Relaxed surfaces of Ni5AlSi (P4/mmm)

Miller indices refer to the conventional cell with roughly a = 3.6 Å, c = 6.3 Å. A slab's termination, or an adsorbate's site, needn't be the most stable one. Unless it was free, the lattice is the bulk crystal's, which may come from another functional.

A (112) slab (6 Al, 30 Ni and 6 Si atoms, net moment 2.8 μB), relaxed in r2SCAN:
42
Lattice="5.0903 0 0 0 8.0145 0 0 0 24.0452" pbc="T T F"
Si 2.545 0.817 7.044
Ni 1.252 2.724 7.078
Ni 3.838 2.724 7.078
Al 2.545 4.829 7.132
Ni 0 4.824 7.193
Ni 1.288 6.943 7.254
Ni 3.802 6.943 7.254
Ni 1.268 1.017 8.914
Ni 3.822 1.017 8.914
Al 0 3.159 9.145
Ni 2.545 3.165 9.087
Si 0 7.188 9.06
Ni 1.269 5.311 9.213
Ni 3.822 5.311 9.213
Ni 1.264 7.422 10.913
Ni 3.827 7.422 10.913
Ni 0 1.55 11.047
Al 2.545 1.536 11.021
Si 2.545 5.576 11.041
Ni 1.286 3.699 11.168
Ni 3.804 3.699 11.168
Ni 1.259 5.796 12.878
Ni 3.831 5.796 12.878
Si 0 3.919 13.004
Ni 2.545 7.945 12.998
Al 0 7.959 13.024
Ni 1.281 2.073 13.132
Ni 3.809 2.073 13.132
Ni 1.277 4.184 14.832
Ni 3.814 4.184 14.832
Al 2.545 6.336 14.901
Si 2.545 2.307 14.985
Ni 0 6.33 14.958
Ni 1.277 0.463 15.131
Ni 3.813 0.463 15.131
Ni 1.257 2.552 16.791
Ni 3.833 2.552 16.791
Al 0 4.666 16.914
Ni 2.545 4.671 16.852
Si 0 0.663 17.001
Ni 1.293 6.771 16.967
Ni 3.797 6.771 16.967

A (001) slab (4 Al, 20 Ni and 4 Si atoms, net moment 0.6 μB), relaxed in r2SCAN with the first 14 atoms held:
28
Lattice="5.0903 0 0 0 5.0903 0 0 0 24.6275" pbc="T T F"
Si 0 0 10.085
Si 2.545 2.545 10.085
Ni 1.273 1.273 11.447
Ni 3.818 1.273 11.447
Ni 1.273 3.818 11.447
Ni 3.818 3.818 11.447
Ni 0 0 13.18
Al 2.545 0 13.18
Al 0 2.545 13.18
Ni 2.545 2.545 13.18
Ni 1.273 1.273 14.914
Ni 3.818 1.273 14.914
Ni 1.273 3.818 14.914
Ni 3.818 3.818 14.914
Ni 0 0 7.022
Ni 2.545 2.545 7.022
Al 2.545 0 7.062
Al 0 2.545 7.062
Ni 1.273 1.272 8.722
Ni 3.818 1.273 8.722
Ni 1.272 3.818 8.722
Ni 3.818 3.818 8.722
Si 0 0 16.301
Si 2.545 2.545 16.301
Ni 1.65 0.895 17.513
Ni 4.195 1.65 17.513
Ni 0.895 3.44 17.513
Ni 3.44 4.195 17.513

A (101) slab (8 Al, 40 Ni and 8 Si atoms, net moment 2.5 μB), relaxed in r2SCAN:
56
Lattice="3.5994 0 0 0 14.3215 0 0 0 26.4264" pbc="T T F"
Ni 0 0.091 7.208
Ni 0 4.936 7.827
Ni 0 12.072 7.758
Ni 1.8 1.469 8.019
Ni 1.8 8.631 7.982
Si 0 2.747 8.401
Si 0 9.85 8.422
Al 1.8 13.435 8.641
Al 1.8 6.277 8.69
Ni 1.8 11.005 9.138
Ni 1.8 3.852 9.181
Ni 0 7.732 9.385
Ni 0 0.654 9.492
Ni 0 12.508 10.113
Ni 0 5.337 10.176
Ni 0 2.933 10.736
Ni 0 10.1 10.714
Ni 1.8 6.854 11.042
Ni 1.8 14.031 11.013
Si 0 8.044 11.632
Al 1.8 11.582 11.627
Si 0 0.901 11.706
Al 1.8 4.426 11.669
Ni 1.8 9.208 12.32
Ni 1.8 2.06 12.372
Ni 0 13.102 12.497
Ni 0 5.956 12.554
Ni 0 3.546 13.227
Ni 0 10.7 13.2
Ni 0 1.144 13.929
Ni 0 8.289 13.872
Ni 1.8 5.038 14.107
Ni 1.8 12.185 14.054
Si 0 13.345 14.72
Al 1.8 2.663 14.799
Si 0 6.201 14.795
Al 1.8 9.819 14.757
Ni 1.8 0.214 15.414
Ni 1.8 7.391 15.384
Ni 0 4.145 15.713
Ni 0 11.312 15.691
Ni 0 1.737 16.313
Ni 0 8.908 16.25
Ni 0 13.591 16.935
Ni 0 6.513 17.041
Ni 1.8 10.393 17.246
Ni 1.8 3.24 17.289
Al 1.8 7.969 17.737
Al 1.8 0.81 17.785
Si 0 4.395 18.004
Si 0 11.498 18.026
Ni 1.8 5.614 18.444
Ni 1.8 12.777 18.408
Ni 0 9.309 18.6
Ni 0 2.173 18.669
Ni 0 14.154 19.218

A (100) slab (3 Al, 15 Ni and 3 Si atoms, net moment 1.7 μB), relaxed in r2SCAN with the first 7 atoms held:
21
Lattice="3.5994 0 0 0 6.1904 0 0 0 22.9784" pbc="T T F"
Al 1.8 0 10.589
Ni 0 1.733 10.589
Ni 0 4.457 10.589
Ni 0 0 12.389
Ni 1.8 1.733 12.389
Si 0 3.095 12.389
Ni 1.8 4.457 12.389
Ni 0 1.644 7.036
Ni 0 4.547 7.036
Al 1.8 0 7.099
Ni 0 0 8.827
Ni 1.8 1.751 8.799
Si 0 3.095 8.752
Ni 1.8 4.44 8.799
Al 1.8 0 14.146
Ni 0 1.763 14.214
Ni 0 4.428 14.214
Ni 0 0 15.872
Ni 1.8 1.768 15.914
Ni 1.8 4.423 15.914
Si 0 3.095 16.112

A (111) slab (10 Al, 50 Ni and 10 Si atoms, net moment 3.9 μB), relaxed in r2SCAN with the first 28 atoms held:
70
Lattice="7.1607 0 0 3.5423 9.5158 0 0 0 25.7497" pbc="T T F"
Si 0.867 0.33 11.039
Si 6.218 5.087 11.039
Ni 5.945 0.899 11.698
Ni 5.041 3.278 11.698
Ni 4.136 5.657 11.698
Ni 3.231 8.036 11.698
Ni 3.542 1.347 12.216
Al 2.638 3.726 12.216
Ni 8.894 6.105 12.216
Al 7.989 8.484 12.216
Ni 1.139 1.795 12.734
Ni 7.395 4.174 12.734
Ni 6.491 6.553 12.734
Ni 5.586 8.932 12.734
Si 6.218 2.364 13.393
Si 4.409 7.122 13.393
Ni 5.041 0.555 14.052
Ni 4.136 2.934 14.052
Ni 3.231 5.313 14.052
Ni 9.488 7.692 14.052
Al 2.638 1.003 14.57
Ni 1.733 3.382 14.57
Al 7.989 5.761 14.57
Ni 7.085 8.14 14.57
Ni 7.395 1.451 15.088
Ni 6.491 3.83 15.088
Ni 5.586 6.209 15.088
Ni 4.682 8.588 15.088
Ni 5.437 2.068 7.607
Al 4.569 4.46 7.628
Ni 3.629 6.825 7.607
Al 9.921 9.218 7.626
Ni 4.005 0.174 8.022
Ni 3.108 2.53 8.022
Ni 2.194 4.933 8.022
Ni 8.46 7.287 8.022
Ni 1.677 0.636 8.28
Ni 7.027 5.395 8.282
Si 8.046 3.059 8.457
Si 6.237 7.818 8.457
Ni 6.838 1.297 9.392
Ni 5.972 3.573 9.394
Ni 5.028 6.056 9.394
Ni 4.163 8.331 9.392
Al 4.414 1.678 9.915
Ni 3.545 4.071 9.89
Al 2.605 6.436 9.915
Ni 8.897 8.829 9.89
Ni 2.003 2.147 10.31
Ni 8.275 4.485 10.31
Ni 7.355 6.905 10.31
Ni 6.466 9.242 10.31
Si 9.765 9.151 15.748
Si 4.387 4.4 15.766
Ni 4.145 0.203 16.382
Ni 3.214 2.6 16.449
Ni 8.579 7.357 16.397
Ni 2.316 4.963 16.461
Al 6.126 7.766 16.84
Ni 1.747 0.688 16.942
Al 7.978 3.043 16.901
Ni 7.085 5.391 16.932
Ni 6.522 1.121 17.389
Ni 5.588 3.471 17.4
Ni 4.678 5.86 17.443
Ni 3.806 8.275 17.435
Si 4.439 1.67 18.057
Si 2.622 6.469 18.071
Ni 6.844 9.316 18.546
Ni 7.674 7.044 18.556

A (113) slab (7 Al, 35 Ni and 7 Si atoms, net moment 2.4 μB), relaxed in r2SCAN with the first 19 atoms held:
49
Lattice="5.0903 0 0 2.5451 9.8296 0 0 0 25.2" pbc="T T F"
Si 2.545 7.825 10.452
Ni 3.818 9.671 10.709
Ni 6.363 9.671 10.709
Ni 2.545 1.922 11.254
Al 5.09 1.922 11.254
Ni 1.273 4.002 11.799
Ni 3.818 4.002 11.799
Si 5.09 5.848 12.055
Ni 3.818 7.694 12.312
Ni 6.363 7.694 12.312
Ni 2.545 9.774 12.856
Al 5.09 9.774 12.856
Ni 1.273 2.025 13.401
Ni 3.818 2.025 13.401
Si 2.545 3.871 13.658
Ni 3.818 5.717 13.914
Ni 6.363 5.717 13.914
Al 2.545 7.797 14.459
Ni 5.09 7.797 14.459
Si 5.09 2.091 7.391
Ni 1.335 3.866 7.578
Ni 3.758 3.868 7.577
Al 5.092 5.849 8.037
Ni 2.545 5.886 8.119
Ni 5.09 0.056 8.47
Ni 3.837 7.882 8.597
Ni 6.344 7.882 8.597
Si 5.09 9.764 8.759
Ni 1.35 1.859 9.144
Ni 3.741 1.86 9.145
Ni 5.091 3.878 9.645
Al 2.545 3.947 9.716
Ni 3.832 5.974 10.207
Ni 6.349 5.974 10.208
Ni 1.284 0.032 15.048
Ni 3.821 0.019 15.049
Si 5.093 1.851 15.243
Ni 1.259 3.733 15.465
Ni 3.842 3.74 15.481
Al 5.046 5.839 16.031
Ni 2.575 5.816 16.073
Ni 6.363 7.837 16.602
Ni 3.758 7.889 16.588
Si 5.101 9.706 16.932
Ni 1.285 1.753 17.075
Ni 3.815 1.762 17.069
Al 2.571 3.772 17.546
Ni 5.134 3.842 17.542
Ni 6.395 5.804 17.997

A (312) slab (10 Al, 50 Ni and 10 Si atoms, net moment 4.4 μB), relaxed in r2SCAN:
70
Lattice="8.0145 0 0 1.5484 9.3672 0 0 0 23.7226" pbc="T T F"
Si 4.105 1.236 7.073
Ni 8.392 3.605 7.121
Ni 5.174 8.339 7.14
Ni 4.725 5.916 7.195
Al 8.025 1.251 7.301
Ni 4.266 3.503 7.261
Ni 7.345 9.097 7.822
Si 2.342 4.383 7.93
Ni 2.204 2.088 7.976
Ni 6.761 6.787 8.076
Ni 5.962 2.056 8.177
Al 6.394 4.413 8.219
Ni 3.13 9.053 8.195
Ni 2.704 6.588 8.271
Si 8.798 7.511 8.917
Ni 8.569 5.265 9.029
Ni 3.746 0.46 9.161
Ni 8.061 2.768 9.289
Ni 4.215 4.942 9.289
Al 4.763 7.385 9.322
Ni 7.521 0.321 9.421
Ni 2.185 3.604 10.113
Si 5.609 1.124 10.233
Ni 6.955 8.215 10.166
Al 1.659 1.138 10.28
Ni 6.408 5.766 10.323
Ni 2.609 8.017 10.32
Ni 5.876 3.351 10.38
Ni 8.571 6.647 11.15
Ni 3.774 1.888 11.275
Si 4.008 4.12 11.347
Al 8.037 4.193 11.318
Ni 7.459 1.749 11.443
Ni 4.242 6.347 11.443
Ni 4.781 8.789 11.374
Ni 5.405 0.216 12.279
Ni 1.617 2.543 12.349
Ni 2.156 4.984 12.28
Ni 1.076 0.077 12.447
Al 6.375 7.139 12.404
Si 2.39 7.212 12.375
Ni 5.841 4.684 12.573
Ni 8.536 7.981 13.342
Al 3.19 0.826 13.442
Ni 3.789 3.315 13.403
Ni 8.005 5.565 13.399
Si 7.255 0.84 13.489
Ni 7.458 3.117 13.557
Ni 4.213 7.728 13.609
Ni 5.343 1.643 14.302
Al 1.635 3.947 14.401
Ni 2.183 6.39 14.433
Ni 6.351 8.564 14.434
Ni 1.103 1.505 14.561
Ni 5.843 6.067 14.693
Si 5.615 3.82 14.806
Ni 3.268 2.278 15.528
Ni 3.694 4.743 15.452
Al 8.018 6.919 15.504
Ni 8.45 9.276 15.546
Ni 7.651 4.545 15.647
Ni 4.194 9.244 15.747
Si 4.056 6.949 15.792
Ni 7.068 2.235 15.901
Al 4.839 0.713 16.422
Ni 1.673 5.415 16.528
Ni 2.132 7.829 16.462
Si 0.745 0.729 16.65
Ni 1.224 2.992 16.583
Ni 6.021 7.727 16.602

A (102) slab (10 Al, 50 Ni and 10 Si atoms), relaxed in r2SCAN:
70
Lattice="7.1987 0 0 0 9.4943 0 0 0 25.7141" pbc="T T F"
Al 1.8 8.047 7.109
Ni 1.8 1.021 7.329
Si 3.645 1.956 8.128
Si 7.153 1.956 8.128
Ni 0.028 4.259 8.128
Ni 3.572 4.259 8.128
Ni 0.113 6.671 8.211
Ni 3.486 6.671 8.211
Ni 0.044 9.119 8.231
Ni 3.555 9.119 8.231
Ni 5.399 0.714 9.084
Ni 1.8 2.858 9.161
Ni 5.399 3.028 9.186
Al 5.399 5.419 9.347
Ni 5.399 7.817 9.293
Al 1.8 5.362 9.415
Ni 1.8 7.854 9.536
Ni 0.022 1.584 10.403
Ni 3.578 1.584 10.403
Ni 0.015 4.034 10.537
Ni 3.585 4.034 10.537
Si 3.639 8.795 10.457
Si 7.159 8.795 10.457
Ni 3.619 6.542 10.662
Ni 7.179 6.542 10.662
Ni 1.8 0.173 11.488
Ni 5.399 0.212 11.534
Al 1.8 2.69 11.714
Al 5.399 2.688 11.725
Ni 5.399 5.157 11.833
Ni 1.8 5.176 11.857
Ni 3.605 8.308 12.675
Ni 7.193 8.308 12.675
Ni 0 1.307 12.857
Ni 3.599 1.307 12.857
Si 0 6.054 12.857
Si 3.599 6.054 12.857
Ni 0.006 3.8 13.039
Ni 3.593 3.8 13.039
Ni 5.399 6.933 13.857
Ni 1.8 6.952 13.881
Al 1.8 9.421 13.99
Al 5.399 9.419 14
Ni 1.8 2.402 14.18
Ni 5.399 2.441 14.226
Ni 0.02 5.567 15.052
Ni 3.58 5.567 15.052
Ni 3.614 8.074 15.177
Ni 7.184 8.074 15.177
Ni 3.621 1.03 15.311
Ni 7.177 1.03 15.311
Si 0.04 3.314 15.257
Si 3.559 3.314 15.257
Ni 5.399 4.255 16.178
Al 5.399 6.746 16.299
Ni 1.8 4.291 16.421
Al 1.8 6.69 16.367
Ni 1.8 9.08 16.528
Ni 1.8 1.9 16.63
Ni 5.399 9.25 16.553
Ni 3.644 2.99 17.483
Ni 7.154 2.99 17.483
Ni 3.713 5.437 17.503
Ni 7.085 5.437 17.503
Si 0.046 0.658 17.586
Si 3.554 0.658 17.586
Ni 3.627 7.85 17.586
Ni 7.171 7.85 17.586
Ni 5.399 1.593 18.385
Al 5.399 4.061 18.605

A (211) slab (7 Al, 35 Ni and 7 Si atoms, net moment 3.5 μB), relaxed in r2SCAN with the first 19 atoms held:
49
Lattice="7.1607 0 0 -3.5423 7.1892 0 0 0 24.5424" pbc="T T F"
Ni 4.758 1.209 10.449
Ni 3.308 4.642 10.542
Si 2.676 0.455 10.885
Al 0.905 4.05 10.885
Ni -1.498 3.457 11.227
Ni -2.949 6.89 11.321
Ni 1.809 6.298 11.664
Ni -0.594 5.705 12.006
Ni 1.498 1.949 12.1
Al 6.256 1.356 12.443
Si 4.485 4.951 12.443
Ni 3.853 0.764 12.785
Ni 2.403 4.197 12.879
Ni 0 3.604 13.222
Ni 4.758 3.012 13.564
Ni 3.308 6.445 13.658
Si 2.676 2.257 14
Al 0.905 5.852 14
Ni -1.498 5.259 14.343
Ni 0.164 0.012 7.133
Ni 1.431 6.557 7.403
Si -0.812 5.99 7.68
Al 0.989 2.263 7.911
Ni 5.823 1.555 8.106
Ni 3.496 1.036 8.22
Ni 4.313 5.173 8.303
Ni 1.843 4.466 8.574
Ni -0.593 3.957 8.769
Ni 1.465 0.154 9.057
Si 4.478 3.11 9.148
Al 2.715 6.727 9.411
Ni 0.306 6.142 9.654
Ni 2.424 2.434 9.838
Ni -0.007 1.845 10.14
Ni 0.596 1.466 14.441
Ni 5.342 0.861 14.73
Ni 2.897 0.262 15.025
Ni 1.496 3.749 15.201
Al -0.908 3.167 15.455
Si -2.691 6.781 15.76
Ni 3.946 2.501 15.913
Ni 2.394 5.936 16.109
Ni -0.058 5.415 16.283
Ni 1.826 1.69 16.621
Ni 4.686 4.714 16.585
Ni -0.537 1.165 16.732
Al 4.325 0.377 16.924
Si 2.627 3.913 17.148
Ni 0.435 3.395 17.441

A (113) slab (14 Al, 70 Ni and 14 Si atoms, net moment 9.4 μB), relaxed in r2SCAN:
98
Lattice="10.1537 0 0 -2.5519 9.8555 0 0 0 25.2" pbc="T T F"
Si 2.214 0.573 7.169
Ni 3.474 2.352 7.346
Ni 1.632 9.487 7.347
Ni 2.78 4.72 7.425
Ni 2.179 7.087 7.424
Al 5.728 1.482 7.813
Ni 5.079 3.986 7.896
Al 4.491 6.423 7.856
Ni 3.836 8.842 7.889
Ni 8.001 0.768 8.372
Ni 7.355 3.218 8.354
Ni 6.748 5.7 8.379
Ni 6.128 8.142 8.394
Si 9.473 2.493 8.508
Si 8.245 7.353 8.516
Ni 1.401 1.748 8.816
Ni 0.82 4.193 8.839
Ni 0.213 6.583 8.839
Ni -0.464 9.013 8.821
Ni 3.738 0.97 9.372
Ni 2.496 5.904 9.444
Al 3.118 3.443 9.482
Al 1.854 8.36 9.481
Ni 6.093 0.262 9.949
Ni 5.449 2.722 9.952
Ni 4.838 5.192 9.992
Ni 4.204 7.67 9.988
Si 6.958 4.418 10.192
Si 5.689 9.372 10.213
Ni 9.688 1.215 10.405
Ni 9.058 3.664 10.408
Ni 8.425 6.113 10.409
Ni 7.784 8.573 10.407
Al 1.836 0.476 10.972
Ni 1.213 2.956 10.999
Al 0.573 5.405 11.014
Ni -0.058 7.856 10.998
Ni 3.555 2.215 11.54
Ni 1.629 9.635 11.541
Ni 2.914 4.717 11.571
Ni 2.281 7.154 11.572
Si 5.675 1.456 11.798
Si 4.401 6.411 11.819
Ni 7.134 3.163 12.043
Ni 6.504 5.622 12.04
Ni 7.777 0.702 12.066
Ni 5.868 8.097 12.064
Al 9.461 2.452 12.601
Ni 8.824 4.914 12.6
Al 8.187 7.376 12.599
Ni 7.548 9.842 12.6
Ni 1.627 1.731 13.136
Ni -0.282 9.126 13.134
Ni 0.99 4.206 13.16
Ni 0.361 6.665 13.157
Si 3.093 3.417 13.381
Si 1.819 8.372 13.402
Ni 5.214 2.673 13.628
Ni 4.58 5.111 13.629
Ni 5.865 0.193 13.658
Ni 3.939 7.613 13.66
Ni 7.552 1.972 14.202
Al 6.922 4.423 14.186
Ni 6.282 6.871 14.201
Al 5.658 9.351 14.228
Ni -0.29 1.255 14.793
Ni -0.93 3.714 14.791
Ni -1.564 6.164 14.792
Ni -2.194 8.613 14.795
Si 1.805 0.456 14.987
Si 0.536 5.409 15.008
Ni 3.29 2.158 15.212
Ni 2.657 4.636 15.208
Ni 2.045 7.106 15.248
Ni 1.401 9.566 15.251
Al 5.64 1.468 15.719
Al 4.376 6.385 15.718
Ni 4.998 3.923 15.756
Ni 3.756 8.858 15.828
Ni 7.959 0.815 16.379
Ni 7.282 3.245 16.361
Ni 6.674 5.634 16.361
Ni 6.093 8.08 16.384
Si 9.403 2.475 16.684
Si 8.176 7.335 16.692
Ni 1.366 1.686 16.806
Ni 0.746 4.128 16.821
Ni 0.14 6.609 16.846
Ni -0.507 9.06 16.828
Ni 3.658 0.986 17.311
Al 3.003 3.405 17.344
Ni 2.416 5.842 17.304
Al 1.766 8.346 17.387
Ni 5.316 2.741 17.776
Ni 4.714 5.108 17.775
Ni 5.862 0.34 17.853
Ni 4.02 7.475 17.854
Si 5.281 9.255 18.031

A (103) slab (12 Al, 60 Ni and 12 Si atoms, net moment 4.8 μB), relaxed in r2SCAN with the first 32 atoms held:
84
Lattice="7.1987 0 0 0 12.4467 0 0 0 25.0074" pbc="T T F"
Ni 1.8 7.063 10.57
Ni 5.399 7.063 10.57
Ni 0 3.079 10.857
Ni 3.599 3.079 10.857
Ni 1.8 11.541 11.143
Ni 5.399 11.541 11.143
Ni 0 5.502 11.465
Ni 3.599 5.502 11.465
Al 1.8 1.517 11.752
Al 5.399 1.517 11.752
Si 0 7.741 11.752
Si 3.599 7.741 11.752
Ni 0 9.979 12.038
Ni 3.599 9.979 12.038
Ni 1.8 3.941 12.36
Ni 5.399 3.941 12.36
Ni 0 12.403 12.647
Ni 3.599 12.403 12.647
Ni 1.8 8.418 12.933
Ni 5.399 8.418 12.933
Ni 0 2.38 13.256
Ni 3.599 2.38 13.256
Si 0 4.618 13.542
Si 3.599 4.618 13.542
Al 1.8 10.842 13.542
Al 5.399 10.842 13.542
Ni 0 6.857 13.828
Ni 3.599 6.857 13.828
Ni 1.8 0.818 14.151
Ni 5.399 0.818 14.151
Ni 0 9.28 14.437
Ni 3.599 9.28 14.437
Ni 3.599 9.052 7.445
Ni 1.789 5.208 7.685
Ni 5.41 5.209 7.684
Ni 3.598 11.49 7.799
Si 3.6 1.357 8.126
Al 1.772 7.632 8.209
Al 5.426 7.632 8.208
Si 7.198 1.564 8.266
Ni 3.599 3.741 8.446
Ni 0 3.809 8.48
Ni 1.623 12.441 8.747
Ni 5.573 12.442 8.75
Ni 1.827 10.022 8.788
Ni 5.372 10.022 8.784
Ni 3.599 6.146 8.982
Ni 0 6.173 9.004
Ni 1.848 2.293 9.327
Ni 5.351 2.294 9.329
Ni 7.197 8.597 9.636
Ni 3.6 8.551 9.703
Si 0 10.889 9.813
Si 3.6 10.831 9.937
Al 1.808 4.663 10.017
Al 5.39 4.663 10.018
Ni 3.599 0.657 10.269
Ni 0 0.696 10.371
Ni 1.804 5.326 14.693
Ni 5.399 5.305 14.688
Ni 3.561 11.689 14.97
Ni 7.195 11.703 15.043
Si 0 1.51 15.318
Al 1.793 7.719 15.348
Al 5.406 7.684 15.26
Si 3.626 1.462 15.443
Ni 3.635 3.742 15.647
Ni 7.189 3.786 15.572
Ni 5.436 10.039 15.926
Ni 1.754 10.153 15.994
Ni 0.04 6.203 16.281
Ni 3.578 6.168 16.257
Ni 1.788 2.279 16.427
Ni 5.451 2.285 16.524
Ni 5.228 12.327 16.56
Ni 3.612 8.528 16.783
Ni 7.181 8.61 16.805
Al 1.83 4.646 16.997
Si 3.622 10.766 17.001
Al 5.403 4.692 17.06
Si 7.144 10.931 17.15
Ni 0.082 0.764 17.394
Ni 5.395 7.093 17.557
Ni 0.052 3.229 17.822
